Relaxed point defects in Sn2GeO6 (P321)

Each is one defect in a periodic cell, named by the atoms that it adds and removes. Nearby atoms may have rearranged, and its site needn't be the most stable one. Unless it was free, the lattice is the bulk crystal's, which may come from another functional.

Ge in place of one O atom (Ge10O53Sn18, charge +3, atomic moments summing to 0.8 μB), loosely relaxed in r2SCAN+rVV10:
81
Lattice="8.596 0 -4.6003 -4.298 7.4444 -4.6003 4.298 7.4444 4.6003" pbc="T T T"
Ge 4.292 7.415 -9.166
Sn 5.58 5.187 -6.912
Sn 5.564 9.646 -6.921
Sn 1.71 7.381 -6.84
O 5.533 3.385 -5.871
O 7.093 10.584 -5.866
O 1.391 5.647 -5.843
O 7.338 5.729 -5.775
O 0.197 8.381 -5.773
O 4.211 10.755 -5.821
O 4.196 5.871 -5.626
O 5.683 8.103 -5.638
O 2.982 8.313 -5.587
Sn 6.84 2.547 -4.563
Sn 2.806 4.706 -4.634
Ge 4.275 7.426 -4.573
Sn -1.185 7.476 -4.617
Sn 7.373 7.624 -4.613
Sn 2.696 10.1 -4.514
Sn 7.054 12.153 -4.546
Ge 8.295 4.711 -4.444
O 5.765 6.723 -3.596
O 8.437 1.538 -3.546
O 1.332 3.973 -3.464
O 8.653 6.407 -3.517
O 3.019 6.491 -3.52
O -2.848 6.771 -3.531
O 4.164 8.966 -3.525
O 7.307 13.972 -3.531
O 0.191 6.557 -3.403
O 5.532 11.456 -3.386
O 2.832 11.778 -3.374
O 5.6 1.634 -3.309
O 4.349 4.038 -3.35
O -1.348 9.11 -3.337
O 7.205 9.148 -3.33
O 1.367 9.158 -3.295
O 8.547 11.474 -3.335
Ge 0.063 4.938 -2.604
Sn 1.304 2.211 -2.298
Sn 1.723 7.421 -2.266
Sn 10.326 7.444 -2.314
Ge -0.017 9.934 -2.275
Ge 8.566 9.902 -2.287
Ge 4.277 12.401 -2.315
Sn 1.291 12.669 -2.27
Ge 4.319 2.481 -2.235
Sn 5.532 5.28 -2.235
Sn 5.544 9.697 -2.25
Ge 8.518 4.991 -1.901
O 5.655 3.433 -1.278
O -0.019 3.479 -1.343
O 8.741 8.293 -1.275
O 4.187 10.835 -1.253
O 2.962 13.262 -1.254
O 2.877 3.122 -1.23
O 1.308 5.623 -1.224
O 9.994 5.723 -1.223
O 0.167 8.364 -1.23
O 7.155 10.509 -1.202
O 1.212 10.873 -1.199
O 7.15 5.855 -1.108
O 1.397 0.695 -0.993
O 4.14 5.924 -1.011
O 5.701 8.13 -0.993
O 2.983 8.326 -1.001
O 11.588 8.309 -1.023
O -0.147 13.315 -1.012
Sn 2.846 4.713 -0.007
Sn 2.676 10.135 -0.018
Ge 4.286 7.484 0.053
Sn 7.409 7.523 0.093
O 2.969 6.527 1.032
O 1.228 4.047 1.085
O 5.683 6.821 1.098
O 4.117 9.042 1.081
O 8.766 6.518 1.234
O 1.333 9.14 1.233
O 2.835 11.792 1.176
O 4.283 4.046 1.255
O 7.273 9.135 1.297

Ge in place of one O atom (Ge10O53Sn18, charge +5, atomic moments summing to 0.7 μB), loosely relaxed in r2SCAN+rVV10:
81
Lattice="8.596 0 -4.6003 -4.298 7.4444 -4.6003 4.298 7.4444 4.6003" pbc="T T T"
Sn 1.766 7.423 -6.962
Sn 5.645 9.557 -7.029
Sn 5.625 5.22 -6.859
O 1.436 5.71 -5.872
O 0.203 8.281 -5.882
O 7.107 10.523 -5.864
O 5.513 3.422 -5.786
O 7.286 5.795 -5.824
O 3.035 8.331 -5.689
O 4.153 5.863 -5.637
O 5.68 8.145 -5.635
Sn 6.975 2.648 -4.656
Sn 7.392 7.526 -4.668
Sn 2.772 4.69 -4.551
Sn -1.145 7.44 -4.578
Ge 4.29 7.405 -4.598
Sn 7.257 12.087 -4.616
Sn 2.527 9.936 -4.55
O 3.014 6.537 -3.558
O 5.761 6.771 -3.572
O 4.155 9.033 -3.628
O 7.271 13.933 -3.643
O 8.403 1.553 -3.545
O 8.841 6.642 -3.516
O -2.879 6.799 -3.531
O 5.513 11.547 -3.541
O 2.935 11.722 -3.47
O 5.646 1.688 -3.377
O 1.258 3.997 -3.387
O 0.188 6.495 -3.372
O -1.274 9.08 -3.363
O 7.251 9.137 -3.366
O 4.278 4.025 -3.316
O 7.159 4.23 -3.328
O 1.324 9.063 -3.293
O 8.622 11.477 -3.321
Ge 8.647 5.054 -2.813
Sn 1.267 12.68 -2.353
Sn 1.254 2.234 -2.262
Ge 4.306 2.451 -2.273
Ge -0.006 4.934 -2.33
Sn 5.575 5.211 -2.318
Sn 10.365 7.473 -2.331
Sn 5.567 9.64 -2.349
Ge 0.023 9.907 -2.25
Ge 8.588 9.924 -2.267
Sn 1.717 7.352 -2.232
Ge 4.296 12.389 -1.988
O -0.1 3.373 -1.252
O 9.885 5.518 -1.309
O 7.381 5.78 -1.302
O 8.781 8.326 -1.251
O 7.1 10.558 -1.27
O 4.245 10.765 -1.256
O 1.299 10.886 -1.264
O 2.913 13.241 -1.254
O 2.882 3.039 -1.198
O 5.6 3.404 -1.232
O 1.402 5.615 -1.237
O 0.204 8.382 -1.192
O 5.68 8.094 -1.085
O -0.12 13.323 -1.073
O 1.435 0.659 -1.014
O 4.201 5.869 -1.032
O 2.991 8.324 -1.016
O 11.606 8.292 -1.023
Sn 2.826 4.681 -0.056
Ge 8.539 4.923 -0.09
Ge 4.275 7.436 0.008
Sn 7.35 7.683 -0.014
Sn 2.699 10.126 0.043
Ge 0.02 14.868 0.001
O 5.76 6.759 0.973
O 8.668 6.396 1.06
O 3.018 6.469 1.058
O 4.154 8.975 1.054
O 1.284 3.927 1.152
O 4.301 4.002 1.237
O 2.848 11.782 1.211
O 1.379 9.19 1.288
O 7.232 9.165 1.278

Sn in place of one O atom (Ge9O53Sn19, charge +2), loosely relaxed in r2SCAN+rVV10:
81
Lattice="8.596 0 -4.6003 -4.298 7.4444 -4.6003 4.298 7.4444 4.6003" pbc="T T T"
Sn 5.569 9.65 -6.954
Sn 5.58 5.194 -6.936
Sn 1.718 7.365 -6.833
O 5.48 3.405 -5.905
O 7.311 5.796 -5.859
O 7.116 10.563 -5.871
O 1.391 5.644 -5.83
O 0.197 8.377 -5.768
O 4.299 10.685 -5.669
O 4.189 5.871 -5.644
O 5.673 8.119 -5.644
O 2.976 8.288 -5.568
Sn 7.385 7.687 -4.668
Sn 6.759 2.504 -4.603
Sn 2.82 4.701 -4.629
Ge 4.295 7.406 -4.575
Sn -1.186 7.469 -4.615
Sn 7.037 12.151 -4.573
Ge 8.575 14.861 -4.583
Sn 2.714 10.066 -4.496
Sn 8.18 4.716 -4.259
O 8.718 6.642 -3.594
O 5.807 6.685 -3.626
O -2.862 6.772 -3.556
O 8.411 1.503 -3.524
O 1.339 3.99 -3.476
O 3.05 6.476 -3.512
O 4.165 8.918 -3.487
O 7.295 13.961 -3.545
O 0.208 6.556 -3.423
O 5.542 11.463 -3.36
O 8.531 11.488 -3.366
O 2.84 11.754 -3.361
O 5.55 1.573 -3.329
O 4.377 4.04 -3.344
O -1.329 9.081 -3.331
O 1.379 9.146 -3.31
O 7.18 9.174 -3.343
Ge 0.056 4.943 -2.587
Sn 10.252 7.41 -2.358
Sn 1.299 2.232 -2.299
Sn 1.735 7.41 -2.274
Ge -0.001 9.942 -2.296
Ge 8.546 9.917 -2.313
Ge 4.278 12.399 -2.306
Sn 1.295 12.672 -2.279
Ge 4.338 2.477 -2.233
Sn 5.557 5.288 -2.224
Sn 5.537 9.699 -2.236
Ge 8.421 4.92 -1.729
O -0.032 3.462 -1.409
O 5.72 3.412 -1.311
O 1.349 5.628 -1.261
O 8.73 8.324 -1.263
O 0.202 8.399 -1.256
O 2.96 13.27 -1.261
O 2.912 3.129 -1.243
O 9.961 5.706 -1.211
O 7.145 10.513 -1.202
O 4.18 10.834 -1.248
O 1.227 10.878 -1.216
O 1.393 0.723 -0.982
O 4.162 5.93 -1.005
O 7.086 5.865 -0.967
O 5.702 8.132 -0.987
O 2.979 8.319 -0.993
O 11.548 8.272 -1.05
O -0.148 13.309 -1.024
Sn 2.858 4.719 -0.023
Sn 2.671 10.136 -0.009
Ge 4.287 7.49 0.07
Sn 7.418 7.557 0.118
O 1.357 3.935 1.048
O 2.982 6.517 1.041
O 5.679 6.859 1.14
O 4.124 9.054 1.066
O 2.831 11.811 1.141
O 4.318 4.04 1.224
O 8.762 6.512 1.245
O 1.336 9.167 1.239
O 7.267 9.164 1.299

Sn in place of one O atom (Ge9O53Sn19, charge +4), loosely relaxed in r2SCAN+rVV10:
81
Lattice="8.596 0 -4.6003 -4.298 7.4444 -4.6003 4.298 7.4444 4.6003" pbc="T T T"
Sn 5.571 5.24 -6.917
Sn 5.56 9.607 -6.94
Sn 1.715 7.375 -6.842
O 1.392 5.641 -5.859
O 7.294 5.845 -5.889
O 4.168 10.722 -5.861
O 5.528 3.43 -5.83
O 0.202 8.386 -5.773
O 7.09 10.555 -5.838
O 4.179 5.872 -5.618
O 5.663 8.116 -5.622
O 2.982 8.314 -5.591
Sn 6.778 2.423 -4.655
Sn 2.789 4.708 -4.626
Ge 4.264 7.419 -4.564
Sn -1.175 7.471 -4.627
Sn 7.362 7.679 -4.608
Sn 2.661 10.076 -4.509
Sn 7.122 12.133 -4.517
Sn 8.155 4.739 -4.401
O 8.433 1.588 -3.627
O 5.78 6.694 -3.617
O 1.312 3.972 -3.451
O 3.019 6.483 -3.504
O -2.846 6.823 -3.529
O 4.157 8.963 -3.523
O 7.347 13.982 -3.518
O 0.212 6.549 -3.427
O 8.657 6.51 -3.416
O 5.538 11.459 -3.416
O 2.844 11.775 -3.408
O 5.612 1.643 -3.284
O 4.314 4.028 -3.338
O -1.35 9.116 -3.344
O 1.351 9.14 -3.29
O 7.217 9.168 -3.305
O 8.577 11.477 -3.305
Ge 0.023 4.934 -2.626
Sn 10.294 7.449 -2.391
Sn 1.288 2.207 -2.308
Sn 5.513 5.264 -2.255
Sn 1.71 7.402 -2.259
Sn 5.54 9.7 -2.254
Ge -0.021 9.933 -2.268
Ge 8.569 9.923 -2.254
Ge 4.284 12.401 -2.333
Sn 1.311 12.66 -2.286
Ge 4.303 2.483 -2.223
Ge 8.71 4.955 -1.713
O -0.116 3.406 -1.373
O 5.64 3.441 -1.274
O 4.187 10.836 -1.268
O 2.975 13.26 -1.271
O 2.84 3.118 -1.205
O 1.271 5.586 -1.194
O 7.226 5.797 -1.227
O 8.797 8.339 -1.222
O 0.175 8.367 -1.217
O 7.144 10.514 -1.192
O 1.219 10.868 -1.211
O 10.096 5.806 -1.121
O 11.6 8.241 -1.088
O 1.408 0.679 -1.025
O 4.135 5.91 -1.016
O 5.72 8.089 -1.038
O 2.972 8.31 -1
O -0.097 13.282 -0.993
Sn 2.841 4.709 0.016
Ge 4.296 7.475 0.033
Sn 2.68 10.138 -0.03
Ge 0.014 14.849 0.005
Sn 7.417 7.523 0.071
O 2.988 6.514 1.032
O 5.707 6.791 1.05
O 4.133 9.033 1.043
O 8.767 6.519 1.211
O 2.802 11.803 1.152
O 4.282 4.038 1.259
O 1.23 4.128 1.306
O 7.268 9.131 1.299
O 1.341 9.186 1.253

Sn in place of one O atom (Ge9O53Sn19, charge +6), loosely relaxed in r2SCAN+rVV10:
81
Lattice="8.596 0 -4.6003 -4.298 7.4444 -4.6003 4.298 7.4444 4.6003" pbc="T T T"
Sn 5.656 9.488 -7.11
Sn 1.779 7.438 -6.977
Sn 5.63 5.228 -6.846
O 7.065 10.503 -5.875
O 5.498 3.429 -5.771
O 1.473 5.753 -5.815
O 7.287 5.792 -5.805
O 0.255 8.326 -5.827
O 5.664 8.155 -5.653
O 3.041 8.354 -5.712
O 4.146 5.875 -5.641
Sn 6.959 2.628 -4.674
Sn 7.361 7.55 -4.672
Sn -1.131 7.439 -4.582
Ge 4.275 7.42 -4.606
Sn 7.32 12.05 -4.627
Sn 2.796 4.689 -4.532
Sn 2.394 9.851 -4.525
O 4.147 9.084 -3.681
O 7.24 13.914 -3.685
O 8.369 1.525 -3.554
O 8.865 6.683 -3.583
O 5.746 6.797 -3.586
O 3.012 6.557 -3.549
O -2.883 6.814 -3.523
O 5.577 11.548 -3.484
O 2.87 11.618 -3.504
O 5.635 1.698 -3.383
O 1.259 4 -3.385
O 0.18 6.486 -3.356
O -1.24 9.072 -3.377
O 7.25 9.15 -3.361
O 4.293 4.034 -3.309
O 7.173 4.199 -3.328
O 8.64 11.473 -3.302
O 1.291 9.009 -3.219
Ge 8.672 5.066 -2.996
Sn 10.374 7.466 -2.354
Sn 5.556 9.645 -2.364
Sn 1.281 12.661 -2.377
Ge 4.318 2.465 -2.262
Ge -0.014 4.924 -2.331
Sn 5.577 5.237 -2.338
Ge 8.588 9.923 -2.252
Sn 1.247 2.244 -2.246
Sn 1.708 7.314 -2.185
Ge 0.011 9.896 -2.211
Ge 4.342 12.409 -1.85
O 9.914 5.458 -1.447
O 7.363 5.839 -1.424
O -0.119 3.366 -1.254
O 2.894 3.035 -1.19
O 5.628 3.423 -1.244
O 1.399 5.579 -1.215
O 8.793 8.311 -1.247
O 0.193 8.38 -1.16
O 7.098 10.534 -1.241
O 4.24 10.757 -1.244
O 1.279 10.888 -1.237
O 2.9 13.221 -1.233
O 5.661 8.103 -1.1
O -0.099 13.307 -1.089
O 1.444 0.66 -1.008
O 4.206 5.87 -1.039
O 2.988 8.321 -1.007
O 11.609 8.277 -1.043
Sn 2.86 4.667 -0.058
Sn 8.542 5.029 -0.054
Ge 4.277 7.432 0.008
Sn 7.324 7.78 -0.015
Ge 0.018 14.847 -0.02
Sn 2.69 10.115 0.06
O 5.785 6.749 0.952
O 1.286 3.87 1.09
O 3.035 6.453 1.057
O 4.164 8.968 1.057
O 4.312 3.97 1.239
O 8.639 6.54 1.207
O 2.843 11.781 1.213
O 1.378 9.193 1.304
O 7.229 9.201 1.308

Sn in place of one O atom (Ge9O53Sn19, charge +3, atomic moments summing to 0.9 μB), loosely relaxed in r2SCAN+rVV10:
81
Lattice="8.596 0 -4.6003 -4.298 7.4444 -4.6003 4.298 7.4444 4.6003" pbc="T T T"
Sn 5.575 9.636 -6.958
Sn 5.574 5.216 -6.922
Sn 1.716 7.372 -6.846
O 5.508 3.418 -5.863
O 7.304 5.808 -5.861
O 7.113 10.553 -5.854
O 1.386 5.648 -5.844
O 0.202 8.383 -5.776
O 4.252 10.692 -5.739
O 4.178 5.874 -5.635
O 5.665 8.119 -5.644
O 2.974 8.298 -5.581
Sn 6.786 2.467 -4.637
Sn 2.796 4.706 -4.63
Ge 4.278 7.415 -4.575
Sn -1.175 7.469 -4.621
Sn 7.368 7.692 -4.645
Sn 7.072 12.138 -4.551
Ge 8.591 14.85 -4.59
Sn 2.685 10.068 -4.503
Sn 8.219 4.742 -4.314
O 8.418 1.544 -3.573
O 5.791 6.693 -3.628
O 1.32 3.983 -3.455
O 3.038 6.477 -3.504
O 8.681 6.612 -3.515
O -2.855 6.793 -3.545
O 4.161 8.939 -3.506
O 7.313 13.968 -3.541
O 4.343 4.035 -3.353
O 0.209 6.551 -3.419
O 5.542 11.461 -3.382
O 2.845 11.766 -3.389
O 5.587 1.613 -3.316
O -1.327 9.088 -3.336
O 1.371 9.136 -3.298
O 7.194 9.174 -3.323
O 8.551 11.483 -3.333
Ge 0.033 4.941 -2.594
Sn 10.266 7.421 -2.366
Sn 1.298 2.222 -2.298
Sn 5.51 5.286 -2.251
Sn 1.725 7.4 -2.26
Ge -0.002 9.933 -2.281
Ge 8.557 9.919 -2.283
Ge 4.281 12.4 -2.321
Sn 1.304 12.665 -2.281
Ge 4.327 2.481 -2.237
Sn 5.535 9.699 -2.244
Ge 8.509 4.935 -1.709
O -0.078 3.432 -1.378
O 5.691 3.433 -1.308
O 4.181 10.837 -1.257
O 2.968 13.267 -1.267
O 2.889 3.124 -1.236
O 1.309 5.605 -1.223
O 10.004 5.727 -1.188
O 8.758 8.331 -1.239
O 0.194 8.383 -1.235
O 7.144 10.514 -1.195
O 1.229 10.873 -1.213
O 7.114 5.854 -1.086
O 11.572 8.253 -1.069
O 1.401 0.705 -0.997
O 4.142 5.926 -1.008
O 5.702 8.12 -1.003
O 2.974 8.317 -0.99
O -0.128 13.293 -1.014
Sn 2.868 4.704 -0.003
Sn 2.675 10.137 -0.013
Ge 4.286 7.486 0.062
Sn 7.41 7.546 0.098
O 2.983 6.514 1.041
O 1.349 3.991 1.127
O 5.69 6.83 1.103
O 4.128 9.049 1.063
O 4.322 4.03 1.235
O 8.762 6.516 1.223
O 2.816 11.808 1.152
O 1.342 9.176 1.256
O 7.268 9.151 1.298

Sn in place of one O atom (Ge9O53Sn19, charge +5, atomic moments summing to 0.7 μB), loosely relaxed in r2SCAN+rVV10:
81
Lattice="8.596 0 -4.6003 -4.298 7.4444 -4.6003 4.298 7.4444 4.6003" pbc="T T T"
Sn 1.746 7.41 -6.974
Sn 5.631 9.568 -7.041
Sn 5.631 5.224 -6.844
O 0.225 8.308 -5.85
O 7.077 10.534 -5.85
O 5.514 3.427 -5.773
O 1.43 5.726 -5.841
O 7.288 5.801 -5.812
O 3.015 8.321 -5.698
O 4.148 5.869 -5.636
O 5.658 8.16 -5.648
Sn 6.974 2.638 -4.665
Sn 7.361 7.554 -4.672
Sn 2.77 4.697 -4.552
Ge -4.269 7.43 -4.597
Sn -1.139 7.444 -4.569
Ge 4.272 7.417 -4.603
Sn 7.302 12.094 -4.603
Sn 2.438 9.871 -4.539
O 3.004 6.548 -3.551
O 8.863 6.695 -3.586
O 5.74 6.792 -3.59
O 4.142 9.057 -3.643
O 7.274 13.936 -3.648
O 8.391 1.554 -3.541
O -2.878 6.799 -3.525
O 5.601 11.518 -3.457
O 5.648 1.689 -3.376
O 1.264 3.996 -3.382
O 7.171 4.235 -3.352
O 0.184 6.494 -3.353
O 2.864 11.638 -3.387
O 4.281 4.028 -3.322
O 1.282 9.03 -3.254
O -1.283 9.081 -3.348
O 7.251 9.135 -3.345
O 8.637 11.475 -3.299
Ge 8.676 5.09 -2.957
Sn 1.261 2.232 -2.266
Ge 4.308 2.453 -2.285
Ge -0.007 4.927 -2.329
Sn 5.575 5.229 -2.346
Sn 10.384 7.476 -2.342
Sn 5.563 9.647 -2.335
Sn 1.273 12.671 -2.347
Sn 1.708 7.337 -2.197
Ge 0.002 9.907 -2.222
Ge 8.592 9.92 -2.248
Ge 4.297 12.41 -1.98
O 9.95 5.549 -1.44
O 7.341 5.872 -1.405
O -0.103 3.366 -1.26
O 2.894 3.036 -1.206
O 5.607 3.419 -1.241
O 1.406 5.595 -1.228
O 8.803 8.322 -1.24
O 0.191 8.389 -1.171
O 7.112 10.545 -1.242
O 4.252 10.784 -1.234
O 1.261 10.889 -1.224
O 2.907 13.243 -1.234
O 5.683 8.106 -1.074
O -0.107 13.333 -1.074
O 1.444 0.67 -1.002
O 4.206 5.876 -1.049
O 2.995 8.333 -1.018
O 11.62 8.292 -1.028
Sn 8.522 4.753 -0.19
Sn 2.858 4.676 -0.067
Ge 4.285 7.439 0.003
Sn 7.365 7.66 -0.019
Sn 2.7 10.132 0.047
O 3.034 6.472 1.04
O 5.769 6.74 0.964
O 1.291 3.909 1.089
O 8.673 6.38 1.113
O 4.157 8.972 1.056
O 4.298 3.99 1.249
O 2.848 11.786 1.218
O 7.24 9.14 1.285
O 1.39 9.202 1.302
